Relaxed point defects in CdZnSn2As4 (I-4)

Each is one defect in a periodic cell, named by the atoms that it adds and removes. Nearby atoms may have rearranged, and its site needn't be the most stable one. Unless it was free, the lattice is the bulk crystal's, which may come from another functional.

One As vacancy (As23Cd6Sn12Zn6, charge -3), relaxed in r2SCAN+rVV10:
47
Lattice="2.9841 -8.9522 -5.9371 2.9841 8.9522 -5.9371 8.9522 -2.9841 5.9371" pbc="T T T"
Zn 5.981 -2.845 -8.905
Sn 8.681 0.577 -8.589
As 10.412 -1.414 -7.664
As 7.405 -4.369 -7.497
As 4.645 -1.442 -7.363
As 4.534 4.384 -7.427
Cd 8.685 2.499 -6.312
Sn 6.207 0.442 -6.112
Sn 6.072 -5.999 -5.95
Cd 3.027 -2.983 -5.967
Cd 9.013 -2.876 -5.983
Sn 11.915 -0.094 -5.991
Cd 2.98 2.926 -5.842
Sn 6.004 5.869 -5.802
Cd 3.121 8.748 -5.847
As 7.459 -1.345 -4.493
As 10.355 1.401 -4.51
As 7.679 4.291 -4.495
As 7.567 -7.413 -4.382
As 4.489 -4.572 -4.406
As 10.4 -4.484 -4.384
As 13.55 -1.504 -4.431
As 4.418 1.344 -4.326
As 4.659 7.437 -4.208
Zn 2.794 -5.781 -3.16
Zn 8.928 -5.914 -2.999
Sn 6.007 -2.923 -2.99
Zn 8.958 -0.031 -3.043
Sn 11.874 2.909 -2.969
Sn 5.957 2.978 -2.977
Zn 8.871 5.902 -3.004
Sn 11.992 -2.992 -2.907
Zn 2.934 -0.032 -2.929
As 10.354 -7.397 -1.546
As 7.423 -4.604 -1.521
As 4.365 -1.503 -1.519
As 10.369 -1.429 -1.545
As 1.539 1.426 -1.499
As 7.543 1.41 -1.549
As 10.363 4.552 -1.518
Sn 8.937 -3.052 -0.028
Cd 5.967 -0.049 -0.011
Sn 8.937 2.983 0.017
As 10.484 -4.465 1.557
As 7.41 -1.62 1.553
As 10.518 1.607 1.589
Sn 8.945 -0.004 2.98

One As vacancy (As23Cd6Sn12Zn6, charge +1), relaxed in r2SCAN+rVV10:
47
Lattice="2.9841 -8.9522 -5.9371 2.9841 8.9522 -5.9371 8.9522 -2.9841 5.9371" pbc="T T T"
Zn 5.923 -2.976 -8.873
Sn 8.84 0.041 -8.687
As 7.387 -4.402 -7.457
As 10.503 -1.595 -7.471
As 4.654 -1.448 -7.423
As 4.478 4.451 -7.424
Sn 6.305 0.249 -6.195
Cd 3.05 -2.957 -5.956
Sn 6.008 -6.023 -5.944
Cd 8.974 -3.004 -5.858
As 7.493 -1.369 -4.458
As 4.519 1.38 -4.505
As 4.455 -4.572 -4.411
As 10.401 -4.589 -4.354
As 13.51 -1.483 -4.396
As 10.376 1.332 -4.394
As 7.468 4.519 -4.411
As 7.451 -7.463 -4.31
As 4.436 7.389 -4.299
Zn 2.704 -5.681 -3.205
Zn 3.027 -0.001 -3.069
Zn 8.94 -6.021 -2.991
Sn 5.949 -2.931 -3.023
Zn 8.901 -0.057 -2.957
Sn 5.911 2.961 -2.962
Sn 11.885 2.999 -2.995
Sn 11.948 -3.025 -2.925
As 7.487 -4.544 -1.624
As 4.392 -1.399 -1.566
As 1.609 1.41 -1.602
As 10.391 -7.394 -1.538
As 10.351 -1.458 -1.549
As 7.504 1.432 -1.537
As 10.35 4.56 -1.528
Sn 8.987 -8.995 -0.022
Sn 8.923 -3.016 -0.023
Sn 2.994 -2.939 0
Cd 11.901 -0.062 0.043
Cd 0.094 -0.044 -0.003
Cd 5.966 -0.026 0.025
Sn 8.951 2.967 0.007
Cd 6.05 -5.93 0.069
As 10.484 -4.426 1.511
As 7.398 -1.585 1.556
As 10.51 1.558 1.556
Zn 5.959 -3.019 2.923
Sn 8.957 -0.01 2.971

One As vacancy (As23Cd6Sn12Zn6, charge -1), relaxed in r2SCAN+rVV10:
47
Lattice="2.9841 -8.9522 -5.9371 2.9841 8.9522 -5.9371 8.9522 -2.9841 5.9371" pbc="T T T"
Zn 5.988 -2.87 -8.881
As 10.504 -1.513 -7.607
As 7.413 -4.342 -7.459
As 4.756 -1.332 -7.385
As 4.488 4.391 -7.427
Cd 8.547 2.443 -6.216
Sn 6.061 -5.994 -5.961
Cd 3.108 -2.895 -6.002
Cd 9.032 -2.906 -5.92
Sn 6.25 0.417 -5.909
Sn 5.966 5.974 -5.896
Cd 3.055 8.851 -5.908
Cd 2.945 2.903 -5.837
As 7.622 -7.411 -4.462
As 10.341 1.323 -4.484
As 7.534 4.377 -4.535
As 4.495 -4.54 -4.442
As 10.417 -4.51 -4.352
As 13.523 -1.458 -4.399
As 7.496 -1.404 -4.403
As 4.396 1.375 -4.295
As 4.552 7.455 -4.28
Zn 2.762 -5.662 -3.227
Zn 8.92 -5.94 -2.979
Sn 5.998 -2.984 -2.958
Zn 8.975 -0.088 -2.964
Sn 11.855 2.922 -3.012
Zn 8.894 5.887 -3.041
Sn 11.985 -2.978 -2.893
Zn 2.918 -0.016 -2.939
Sn 5.926 3.005 -2.947
Sn 5.914 -8.593 -2.785
As 4.379 -1.466 -1.563
As 7.573 1.436 -1.59
As 10.354 4.532 -1.557
As 10.401 -7.355 -1.548
As 7.366 -4.702 -1.493
As 10.33 -1.508 -1.48
As 1.54 1.451 -1.527
Sn 8.987 -9.01 -0.064
Cd 6.016 -0.042 -0.07
Sn 8.875 -3.115 0.012
Sn 8.939 2.983 0.018
As 7.398 -1.602 1.542
As 10.487 -4.475 1.552
As 10.528 1.618 1.58
Sn 8.95 0.016 2.96

One Cd vacancy (As24Cd5Sn12Zn6, charge -2), relaxed in r2SCAN+rVV10:
47
Lattice="2.9841 -8.9522 -5.9371 2.9841 8.9522 -5.9371 8.9522 -2.9841 5.9371" pbc="T T T"
Zn 6.059 -2.882 -9.032
Sn 8.894 -0.08 -8.962
Zn 5.873 2.849 -9.04
As 7.35 -4.412 -7.519
As 4.553 -1.557 -7.522
As 10.53 -1.548 -7.495
As 7.364 1.532 -7.514
As 4.59 4.394 -7.533
Sn 5.901 -6.022 -6.003
Cd 8.951 -3.004 -5.956
Sn 5.929 0.003 -5.933
Sn 11.995 -0.045 -5.901
Cd 3.006 3.017 -5.937
Cd 8.93 2.955 -5.94
Sn 5.945 5.973 -5.895
As 13.637 -1.671 -4.668
As 4.288 7.572 -4.65
As 7.473 -7.384 -4.399
As 4.408 -4.584 -4.401
As 10.397 -4.549 -4.384
As 7.508 -1.418 -4.399
As 10.421 1.421 -4.381
As 4.376 1.406 -4.338
As 7.559 4.559 -4.346
Zn 8.937 -5.979 -2.987
Sn 5.94 -2.986 -2.974
Sn 11.99 -2.927 -3.032
Zn 8.959 0.009 -2.966
Sn 5.971 2.989 -2.961
Sn 11.9 3.035 -2.885
Zn 2.843 0.071 -2.839
Zn 9.08 5.89 -2.829
As 10.36 -7.416 -1.567
As 7.524 -4.531 -1.55
As 4.383 -1.431 -1.54
As 10.389 -1.434 -1.546
As 7.557 1.461 -1.527
As 1.3 1.284 -1.311
As 10.634 4.704 -1.279
Cd 11.937 -5.977 -0.019
Sn 8.961 -2.984 0.013
Cd 5.968 0.003 0.017
Sn 9.016 3.058 -0.021
As 10.511 -4.413 1.561
As 7.405 -1.573 1.568
As 10.5 1.58 1.556
Sn 9.003 -0.039 3.015

One Zn vacancy (As24Cd6Sn12Zn5, charge -2), relaxed in r2SCAN+rVV10:
47
Lattice="2.9841 -8.9522 -5.9371 2.9841 8.9522 -5.9371 8.9522 -2.9841 5.9371" pbc="T T T"
Zn 5.955 -2.968 -8.913
Sn 8.933 0.028 -8.857
As 7.191 1.605 -7.71
As 4.711 4.361 -7.732
As 7.388 -4.42 -7.489
As 10.537 -1.543 -7.482
As 4.531 -1.592 -7.432
Cd 8.823 2.896 -6.077
Cd 3.111 3.06 -6.071
Sn 6.029 0.019 -5.982
Sn 5.884 5.949 -6
Sn 5.937 -5.908 -5.876
Cd 8.97 -2.989 -5.935
Sn 11.988 -0.061 -5.864
Cd 3.065 -3.1 -5.81
Cd 14.837 -2.861 -5.801
As 10.365 1.456 -4.452
As 7.503 4.549 -4.458
As 7.524 -7.393 -4.395
As 10.395 -4.563 -4.362
As 7.521 -1.422 -4.387
As 4.419 1.416 -4.431
As 4.422 7.406 -4.394
As 4.324 -4.744 -4.172
As 13.588 -1.227 -4.138
Sn 5.917 -3.008 -3.021
Sn 11.998 -2.978 -2.985
Zn 2.978 0.012 -2.968
Zn 8.995 0.003 -2.99
Sn 5.964 2.988 -2.995
Zn 8.928 5.951 -2.992
Zn 8.944 -5.988 -2.932
Sn 11.926 2.977 -2.932
As 7.504 -4.522 -1.552
As 10.402 -1.445 -1.553
As 7.55 1.442 -1.568
As 10.39 -7.413 -1.505
As 4.405 -1.433 -1.546
As 1.568 1.434 -1.505
As 10.376 4.589 -1.511
Sn 8.965 -2.992 -0.01
Cd 5.98 0 -0.007
Sn 8.959 2.996 0.005
As 10.501 -4.419 1.543
As 7.422 -1.569 1.545
As 10.539 1.539 1.5
Sn 8.976 0.002 2.984

One Sn vacancy (As24Cd6Sn11Zn6, charge -4), loosely relaxed in r2SCAN+rVV10:
47
Lattice="2.9841 -8.9522 -5.9371 2.9841 8.9522 -5.9371 8.9522 -2.9841 5.9371" pbc="T T T"
Zn 6.125 -3.067 -8.782
Zn 5.951 2.985 -8.818
As 4.601 -1.554 -7.496
As 10.515 -1.562 -7.518
As 7.395 1.548 -7.402
As 4.547 4.432 -7.376
Cd 8.795 -3.118 -6.143
Sn 6.02 -5.826 -6.043
Cd 2.994 -2.965 -5.94
Sn 11.893 0.01 -5.933
Sn 5.867 0.058 -5.81
Cd 3.109 2.835 -5.724
Cd 8.816 3.131 -5.745
As 7.505 -7.385 -4.485
As 10.385 -4.571 -4.492
As 4.396 -4.568 -4.367
As 7.557 -1.476 -4.448
As 13.469 -1.409 -4.375
As 10.364 1.421 -4.354
As 4.435 7.397 -4.398
As 4.744 1.611 -4.077
As 7.214 4.379 -4.093
Zn 3.063 0.139 -3.093
Zn 8.878 5.866 -3.103
Sn 5.966 -8.906 -2.977
Zn 8.925 -5.963 -3.033
Sn 5.954 -2.958 -2.971
Sn 11.915 -3.042 -2.983
Sn 11.95 2.974 -2.918
Zn 8.857 0.009 -2.846
As 7.378 1.685 -1.872
As 4.6 4.205 -1.86
As 10.356 -7.398 -1.558
As 4.373 -1.399 -1.569
As 7.483 -4.57 -1.527
As 10.425 -1.432 -1.509
As 1.563 1.446 -1.543
As 10.341 4.524 -1.541
Cd 6.106 0.117 -0.203
Sn 8.898 2.812 -0.107
Sn 8.934 -2.984 -0.009
Cd 11.927 5.96 -0.007
Sn 3.127 -3.015 0.107
As 7.355 -1.54 1.505
As 10.499 -4.376 1.565
As 10.533 1.588 1.566
Sn 8.962 -0.001 2.946

One Sn vacancy (As24Cd6Sn11Zn6, charge -3, atomic moments summing to 0.6 μB), loosely relaxed in r2SCAN+rVV10:
47
Lattice="2.9841 -8.9522 -5.9371 2.9841 8.9522 -5.9371 8.9522 -2.9841 5.9371" pbc="T T T"
Zn 6.086 -3.048 -8.824
Zn 5.963 2.986 -8.824
As 4.583 -1.563 -7.49
As 10.52 -1.56 -7.519
As 7.398 1.558 -7.396
As 4.552 4.426 -7.379
Cd 8.833 -3.103 -6.122
Sn 6.027 -5.843 -6.042
Cd 2.984 -2.973 -5.93
Sn 11.905 0.003 -5.942
Sn 5.866 0.061 -5.831
Sn 6.112 5.923 -5.836
Cd 3.126 2.837 -5.722
Cd 8.809 3.141 -5.73
As 7.503 -7.392 -4.471
As 10.38 -4.566 -4.465
As 4.403 -4.569 -4.376
As 7.543 -1.469 -4.448
As 13.483 -1.407 -4.376
As 10.375 1.428 -4.364
As 4.44 7.385 -4.393
As 4.753 1.591 -4.056
As 7.2 4.374 -4.056
Zn 3.054 0.131 -3.092
Zn 8.88 5.877 -3.121
Sn 5.96 -8.909 -2.968
Zn 8.915 -5.967 -3.021
Sn 5.953 -2.965 -2.971
Sn 11.922 -3.024 -2.99
Zn 8.887 -0.003 -2.909
Sn 11.955 2.975 -2.919
As 7.368 1.646 -1.862
As 4.602 4.251 -1.845
As 10.357 -7.396 -1.558
As 4.369 -1.409 -1.567
As 10.349 4.54 -1.55
As 7.475 -4.574 -1.52
As 10.425 -1.415 -1.501
As 1.566 1.439 -1.545
Cd 6.077 0.105 -0.181
Sn 8.886 2.856 -0.121
Sn 8.938 -2.989 -0.02
Cd 11.932 5.961 -0.006
As 7.364 -1.544 1.498
As 10.519 1.58 1.547
As 10.5 -4.377 1.567
Sn 8.957 -0.005 2.948

One interstitial As atom (As25Cd6Sn12Zn6, charge +1), loosely relaxed in r2SCAN+rVV10:
49
Lattice="2.9841 -8.9522 -5.9371 2.9841 8.9522 -5.9371 8.9522 -2.9841 5.9371" pbc="T T T"
Zn 6.002 -2.959 -8.933
Zn 5.028 3.068 -8.912
As 7.486 -4.389 -7.596
As 10.565 -1.683 -7.548
As 4.559 -1.584 -7.472
As 7.896 1.378 -7.268
As 4.341 4.577 -7.301
Sn 6.181 -5.959 -6.023
Cd 8.962 -2.996 -5.951
Sn 5.976 0.039 -5.977
Sn 11.705 0.045 -6.025
Cd 2.987 -3.045 -5.864
Cd 3.004 -8.748 -5.843
As 13.066 -1.503 -4.5
As 7.582 -1.359 -4.454
As 7.64 -7.429 -4.42
As 10.299 -4.644 -4.419
As 4.707 -4.523 -4.384
As 4.466 1.446 -4.403
As 7.532 4.654 -4.386
As 4.397 7.419 -4.444
As 10.363 1.51 -4.348
As 4.152 -6.762 -3.494
Sn 6.138 -9.107 -3.079
Zn 3.029 0.033 -2.968
Zn 8.991 0.013 -2.975
Sn 6.057 2.995 -3.018
Zn 9.019 -6.075 -2.935
Sn 11.79 -3.124 -2.934
Sn 6.141 -2.894 -2.904
As 7.681 -4.51 -1.565
As 4.473 -1.39 -1.565
As 7.604 1.461 -1.584
As 10.388 -7.461 -1.472
As 10.386 -1.428 -1.544
As 1.638 1.467 -1.533
As 10.412 4.636 -1.463
Sn 9.038 -2.97 0.038
Sn 3.03 -2.905 -0.019
Cd 6.089 0.002 -0.033
Sn 8.972 3.016 -0.008
Cd 6.117 -5.704 0.099
Cd 11.841 -0.028 0.112
As 7.464 -1.567 1.543
As 10.566 -4.405 1.589
As 10.468 1.605 1.592
Sn 8.907 -5.857 3.015
Zn 6.097 -2.995 2.966
Sn 8.976 -0.005 3.004

One interstitial As atom (As25Cd6Sn12Zn6, charge +3), loosely relaxed in r2SCAN+rVV10:
49
Lattice="2.9841 -8.9522 -5.9371 2.9841 8.9522 -5.9371 8.9522 -2.9841 5.9371" pbc="T T T"
Cd 5.958 -0.031 -11.835
Zn 6.011 -2.957 -8.906
Sn 8.945 -0.127 -8.815
As 7.444 -4.408 -7.534
As 4.595 -1.546 -7.505
As 7.398 1.531 -7.532
As 4.57 4.388 -7.543
As 10.507 -1.648 -7.421
Sn 6.04 -5.936 -6.021
Cd 3.048 2.981 -5.957
Cd 8.879 -3.009 -5.884
Sn 11.878 -0.052 -5.912
Sn 5.99 0.006 -5.949
Cd 8.922 2.902 -5.939
Sn 5.94 5.876 -5.918
As 4.391 -4.601 -4.498
As 10.464 -4.511 -4.409
As 7.513 -1.405 -4.379
As 13.512 -1.405 -4.419
As 4.462 1.424 -4.41
As 10.384 1.425 -4.39
As 7.563 4.523 -4.411
As 4.447 7.366 -4.414
As 9.879 -7.592 -4.217
As 7.419 -7.182 -4.089
Sn 5.902 -2.981 -3.07
Zn 2.985 -0.008 -3.1
Zn 3.013 -5.981 -3.004
Zn 8.97 -0.02 -2.979
Sn 6.008 2.977 -2.986
Zn 8.915 5.96 -2.965
Sn 11.998 -2.948 -2.939
Zn 8.909 -5.501 -2.784
As 4.244 -1.551 -1.652
As 10.347 -7.5 -1.632
As 10.417 -1.384 -1.572
As 10.439 4.57 -1.612
As 1.705 1.281 -1.463
As 7.59 1.452 -1.526
As 7.379 -4.363 -1.411
Cd 5.896 -0.204 -0.319
Cd 11.92 -5.898 -0.074
Sn 8.937 -2.827 -0.022
Sn 9.07 3.018 -0.025
As 10.439 -4.362 1.457
As 10.605 1.573 1.536
As 7.439 -1.439 1.688
Sn 8.987 -5.974 2.933
Sn 9.242 -0.057 3.092

One interstitial As atom (As25Cd6Sn12Zn6, charge -1), loosely relaxed in r2SCAN+rVV10:
49
Lattice="2.9841 -8.9522 -5.9371 2.9841 8.9522 -5.9371 8.9522 -2.9841 5.9371" pbc="T T T"
Zn 5.908 -2.931 -9.03
As 7.412 -4.28 -7.624
As 4.596 4.411 -7.556
As 4.547 -1.583 -7.487
As 7.48 1.516 -7.408
As 11.086 -2.148 -6.718
Sn 5.957 -5.802 -6.084
Sn 5.929 5.961 -5.979
Sn 5.924 0.021 -5.949
Cd 8.83 -3.029 -5.805
Sn 12.126 -0.073 -5.639
As 4.188 7.386 -4.683
As 7.458 4.379 -4.592
As 7.355 -7.275 -4.525
As 4.434 -4.507 -4.405
As 7.471 -1.351 -4.37
As 4.36 1.435 -4.421
As 10.34 -4.64 -4.29
As 10.486 1.431 -4.317
As 13.766 -1.444 -4.188
Sn 5.665 -8.927 -3.256
Sn 11.995 -3.003 -3.014
Zn 2.965 -0.012 -3.004
Zn 8.956 0.055 -2.983
Sn 5.945 2.976 -3.005
Zn 8.865 -6.1 -2.945
Sn 5.956 -2.947 -2.949
Sn 11.941 3.057 -2.879
As 7.988 -9.762 -2.774
Zn 3.194 -5.94 -2.84
As 10.439 -1.411 -1.653
As 1.578 1.53 -1.66
As 10.215 4.677 -1.664
As 7.587 -4.484 -1.585
As 7.511 1.457 -1.559
As 10.314 -7.486 -1.506
As 4.381 -1.407 -1.538
Sn 9.099 -2.97 -0.071
Cd 11.943 0.051 -0.064
Cd 6.184 -6.048 -0.048
Cd 11.903 -6.018 -0.045
Cd 5.914 0.061 0.021
Sn 8.901 3.076 -0.041
As 7.466 -1.6 1.381
As 10.54 -4.44 1.517
As 10.448 1.595 1.453
Zn 5.809 -3.054 2.61
Sn 8.893 0.018 2.879
Cd 8.836 -2.818 5.723

One interstitial As atom (As25Cd6Sn12Zn6, charge -3), loosely relaxed in r2SCAN+rVV10:
49
Lattice="2.9841 -8.9522 -5.9371 2.9841 8.9522 -5.9371 8.9522 -2.9841 5.9371" pbc="T T T"
Zn 5.725 -3.235 -8.606
As 4.536 4.349 -7.637
As 7.404 1.556 -7.512
As 7.453 -4.484 -7.402
As 4.452 -1.535 -7.38
As 10.527 -1.524 -7.434
Sn 5.972 0.015 -5.956
Sn 5.797 5.979 -5.998
Sn 6.104 -6.131 -5.878
Cd 9.049 -3.054 -5.902
Sn 11.904 0.032 -5.855
Cd 8.882 3.007 -5.89
As 4.458 -4.585 -4.538
As 7.482 4.708 -4.46
As 10.449 -4.669 -4.366
As 7.516 -1.464 -4.432
As 13.51 -1.45 -4.418
As 4.407 1.443 -4.442
As 7.674 -7.477 -4.343
As 10.305 1.423 -4.34
As 4.29 7.299 -4.283
Zn 3.064 -5.957 -3.067
Sn 5.965 3.069 -3.082
Sn 5.985 -8.989 -3.012
Sn 5.898 -3.014 -3.031
Sn 11.94 -3.011 -3.01
Zn 2.885 0.129 -3.014
Zn 8.976 -5.986 -2.922
Zn 8.869 -0.02 -2.948
Sn 11.828 3.033 -2.905
Sn 12.682 -8.147 -2.399
As 4.206 -1.492 -1.726
As 7.421 1.481 -1.666
As 7.433 -4.617 -1.642
As 10.321 -1.514 -1.608
As 10.15 4.522 -1.58
As 1.557 1.408 -1.454
As 10.283 -7.381 -1.436
Cd 5.787 -0.048 -0.272
Sn 8.783 -3.032 -0.085
Cd 11.864 5.827 -0.059
Cd 11.857 -0.057 -0.034
Cd 11.746 -5.89 0.131
Sn 8.952 2.693 0.123
As 11.395 2.345 0.917
As 9.103 0.091 1.141
As 7.226 -1.541 1.31
As 10.339 -4.293 1.595
Zn 5.999 -2.852 2.952

One interstitial As atom (As25Cd6Sn12Zn6, charge +2, atomic moments summing to 0.5 μB), loosely relaxed in r2SCAN+rVV10:
49
Lattice="2.9841 -8.9522 -5.9371 2.9841 8.9522 -5.9371 8.9522 -2.9841 5.9371" pbc="T T T"
Zn 6.007 -2.956 -8.909
Sn 8.899 -0.069 -8.819
As 7.45 -4.392 -7.527
As 10.52 -1.573 -7.463
As 4.581 -1.533 -7.512
As 7.353 1.54 -7.477
As 4.581 4.42 -7.527
Sn 6.036 -5.957 -6.046
Cd 3.006 -2.923 -5.981
Cd 3.044 2.989 -5.979
Cd 8.925 -2.954 -5.923
Cd 14.889 -2.995 -5.917
Sn 5.956 0.002 -5.92
Sn 11.909 -0.011 -5.919
Cd 8.921 2.929 -5.932
Sn 5.953 5.928 -5.915
As 4.413 -4.614 -4.51
As 10.472 -4.424 -4.406
As 7.506 -1.415 -4.384
As 13.537 -1.364 -4.414
As 4.424 1.428 -4.397
As 10.392 1.432 -4.399
As 7.553 4.552 -4.412
As 4.426 7.391 -4.413
As 9.61 -7.861 -4.058
As 7.3 -7.081 -4.018
Sn 5.934 -3.033 -3.068
Zn 2.983 -0.031 -3.07
Zn 3.025 -5.953 -2.986
Sn 12.014 -2.906 -2.959
Zn 8.998 -0.024 -3.015
Sn 5.993 2.996 -3.008
Sn 11.933 2.986 -2.96
Zn 8.927 5.946 -2.934
Zn 9.045 -5.513 -2.802
As 4.296 -1.55 -1.663
As 10.371 -7.46 -1.601
As 10.406 -1.394 -1.564
As 7.634 1.49 -1.619
As 1.666 1.297 -1.501
As 10.377 4.531 -1.539
As 7.443 -4.428 -1.439
Cd 6.16 -0.313 -0.501
Sn 8.974 -2.898 -0.01
Sn 8.981 2.979 0.057
As 10.457 -4.415 1.489
As 10.604 1.57 1.532
As 7.414 -1.519 1.635
Sn 9.2 -0.052 3.027

One interstitial As atom (As25Cd6Sn12Zn6, charge -2, atomic moments summing to 0.6 μB), loosely relaxed in r2SCAN+rVV10:
49
Lattice="2.9841 -8.9522 -5.9371 2.9841 8.9522 -5.9371 8.9522 -2.9841 5.9371" pbc="T T T"
Zn 5.696 -3.217 -8.623
As 4.563 4.338 -7.601
As 7.411 1.544 -7.518
As 7.438 -4.472 -7.425
As 4.445 -1.532 -7.372
As 10.537 -1.539 -7.429
Sn 5.955 0.036 -5.958
Sn 5.848 5.981 -5.993
Sn 6.099 -6.112 -5.884
Cd 9.003 -3.025 -5.907
Sn 11.927 0.01 -5.855
Cd 8.895 2.987 -5.896
As 4.451 -4.585 -4.531
As 4.377 1.487 -4.463
As 7.514 4.682 -4.453
As 7.66 -7.475 -4.352
As 10.401 -4.641 -4.37
As 13.518 -1.462 -4.403
As 7.491 -1.438 -4.427
As 10.327 1.411 -4.352
As 4.338 7.277 -4.256
Zn 3.069 -5.963 -3.06
Sn 5.958 3.067 -3.082
Sn 6.006 -8.992 -2.996
Sn 5.897 -3.012 -3.035
Sn 11.94 -3.025 -3.012
Zn 8.899 -0.028 -2.967
Zn 2.89 0.16 -3.017
Zn 8.971 -5.996 -2.923
Sn 11.869 2.996 -2.918
Sn 12.657 -8.138 -2.411
As 4.222 -1.477 -1.728
As 7.401 1.434 -1.68
As 7.425 -4.624 -1.646
As 10.314 -1.536 -1.622
As 10.218 4.499 -1.563
As 1.541 1.436 -1.461
As 10.292 -7.372 -1.427
Cd 5.798 -0.086 -0.214
Sn 8.8 -3.069 -0.097
Cd 11.806 -0.024 -0.065
Cd 11.903 5.83 -0.013
Cd 11.755 -5.885 0.146
Sn 8.857 2.741 0.067
As 11.309 2.421 0.868
As 9.085 0.109 1.138
As 7.283 -1.575 1.352
As 10.356 -4.294 1.609
Zn 5.993 -2.889 2.973

Cd in place of one As atom (As23Cd7Sn12Zn6, charge -1), relaxed in r2SCAN+rVV10:
48
Lattice="2.9841 -8.9522 -5.9371 2.9841 8.9522 -5.9371 8.9522 -2.9841 5.9371" pbc="T T T"
Zn 5.938 -2.972 -8.895
As 7.378 -4.424 -7.488
As 10.443 -1.509 -7.531
Cd 7.382 1.962 -7.493
As 4.513 4.391 -7.47
As 4.54 -1.559 -7.44
Sn 6.039 -6.047 -5.965
Sn 11.9 -0.025 -5.995
Sn 5.992 0.106 -5.965
Cd 8.946 -2.968 -5.945
Cd 3.028 2.915 -5.859
Sn 5.996 5.891 -5.914
Cd 3.014 8.871 -5.878
As 7.603 -7.483 -4.478
As 4.517 -4.546 -4.463
As 10.389 -4.535 -4.402
As 7.467 -1.434 -4.415
As 13.488 -1.433 -4.414
As 10.348 1.39 -4.449
As 4.467 7.3 -4.399
As 4.368 1.317 -4.291
As 7.508 4.58 -4.25
Zn 2.761 -5.637 -3.26
Sn 5.86 -8.85 -3.007
Zn 8.96 -6.023 -3.048
Zn 8.944 -0.051 -3.023
Sn 11.857 2.956 -2.962
Sn 6.019 -3.014 -2.937
Sn 11.953 -3.002 -2.941
Zn 2.922 -0.068 -2.898
Sn 5.934 2.938 -2.946
As 10.367 -7.428 -1.576
As 10.417 -1.397 -1.561
As 7.576 1.415 -1.583
As 7.638 -4.564 -1.546
As 4.405 -1.51 -1.538
As 1.525 1.399 -1.516
As 10.349 4.548 -1.515
Cd 6.047 -0.076 -0.075
Cd 11.916 -5.996 -0.031
Sn 9.031 -2.99 -0.016
Sn 8.941 2.971 0.006
Cd 6.055 -5.745 0.124
As 7.437 -1.617 1.536
As 10.511 1.554 1.54
As 10.493 -4.475 1.569
Zn 5.976 -2.919 3.042
Sn 8.963 -0.025 2.96

Cd in place of one As atom (As23Cd7Sn12Zn6, charge -3), relaxed in r2SCAN+rVV10:
48
Lattice="2.9841 -8.9522 -5.9371 2.9841 8.9522 -5.9371 8.9522 -2.9841 5.9371" pbc="T T T"
Cd 6.04 -0.086 -11.766
Zn 5.936 -2.926 -8.891
Sn 8.87 0.152 -8.823
As 10.457 -1.549 -7.612
Cd 7.177 1.922 -7.642
As 7.36 -4.401 -7.47
As 4.463 4.506 -7.499
As 4.558 -1.496 -7.426
Cd 8.976 -2.944 -5.95
Sn 11.902 -0.12 -5.995
Sn 6.002 -6.022 -5.943
Sn 6.088 0.126 -5.93
Cd 8.98 2.823 -5.908
Cd 3.075 2.949 -5.887
Sn 6.002 5.878 -5.901
As 7.587 -7.458 -4.466
As 4.447 -4.467 -4.538
As 10.413 -4.5 -4.359
As 7.485 -1.466 -4.355
As 13.581 -1.371 -4.402
As 10.436 1.349 -4.376
As 7.584 4.437 -4.381
As 4.403 1.341 -4.304
As 4.529 7.325 -4.345
Zn 2.794 -5.604 -3.171
Zn 8.943 -5.986 -3.035
Sn 12.023 -2.925 -2.953
Zn 8.971 -0.061 -2.997
Zn 8.898 5.958 -2.99
Sn 6.007 -3.071 -2.944
Zn 2.951 -0.064 -2.928
Sn 5.944 2.978 -2.943
Sn 11.806 3.055 -2.893
As 10.321 -7.459 -1.599
As 7.582 1.436 -1.571
As 7.548 -4.655 -1.496
As 4.416 -1.515 -1.546
As 10.424 -1.398 -1.534
As 1.539 1.389 -1.524
As 10.291 4.647 -1.445
Cd 11.858 -5.948 -0.119
Cd 6.036 -0.062 -0.068
Sn 9.017 -3.037 -0.048
Sn 8.941 2.995 0.037
As 7.432 -1.647 1.513
As 10.488 -4.462 1.568
As 10.524 1.556 1.552
Sn 8.951 -0.04 2.953

Cd in place of one As atom (As23Cd7Sn12Zn6, charge -2, atomic moments summing to 0.5 μB), loosely relaxed in r2SCAN+rVV10:
48
Lattice="2.9841 -8.9522 -5.9371 2.9841 8.9522 -5.9371 8.9522 -2.9841 5.9371" pbc="T T T"
Zn 5.946 -2.954 -8.895
Sn 8.85 0.115 -8.882
As 10.453 -1.531 -7.562
Cd 7.286 1.94 -7.56
As 7.377 -4.413 -7.478
As 4.491 4.436 -7.499
As 4.556 -1.527 -7.438
Sn 11.901 -0.067 -5.991
Sn 6.017 -6.023 -5.949
Cd 8.965 -2.96 -5.939
Sn 6.051 0.106 -5.943
Cd 3.058 2.93 -5.87
Sn 5.99 5.881 -5.921
Cd 3.029 8.864 -5.871
As 7.584 -7.466 -4.466
As 4.474 -4.494 -4.505
As 10.404 -4.524 -4.376
As 7.48 -1.457 -4.376
As 13.53 -1.408 -4.42
As 10.388 1.367 -4.408
As 4.493 7.31 -4.384
As 4.391 1.325 -4.298
As 7.537 4.516 -4.32
Zn 2.807 -5.659 -3.205
Zn 8.946 -6.003 -3.036
Zn 8.958 -0.062 -2.999
Sn 6.007 -3.041 -2.941
Sn 11.992 -2.965 -2.949
Zn 2.931 -0.059 -2.915
Sn 5.941 2.955 -2.944
Sn 11.841 2.994 -2.929
Zn 8.92 6.002 -2.948
As 10.342 -7.438 -1.581
As 7.582 1.423 -1.576
As 7.593 -4.6 -1.521
As 4.406 -1.509 -1.543
As 10.427 -1.4 -1.543
As 1.532 1.404 -1.52
As 10.318 4.587 -1.501
Cd 11.887 -5.956 -0.077
Cd 6.032 -0.059 -0.07
Sn 9.018 -3.004 -0.027
Sn 8.945 2.983 0.02
Cd 6.029 -5.926 0.082
As 7.429 -1.62 1.526
As 10.52 1.554 1.544
As 10.484 -4.463 1.569
Sn 8.955 -0.024 2.959
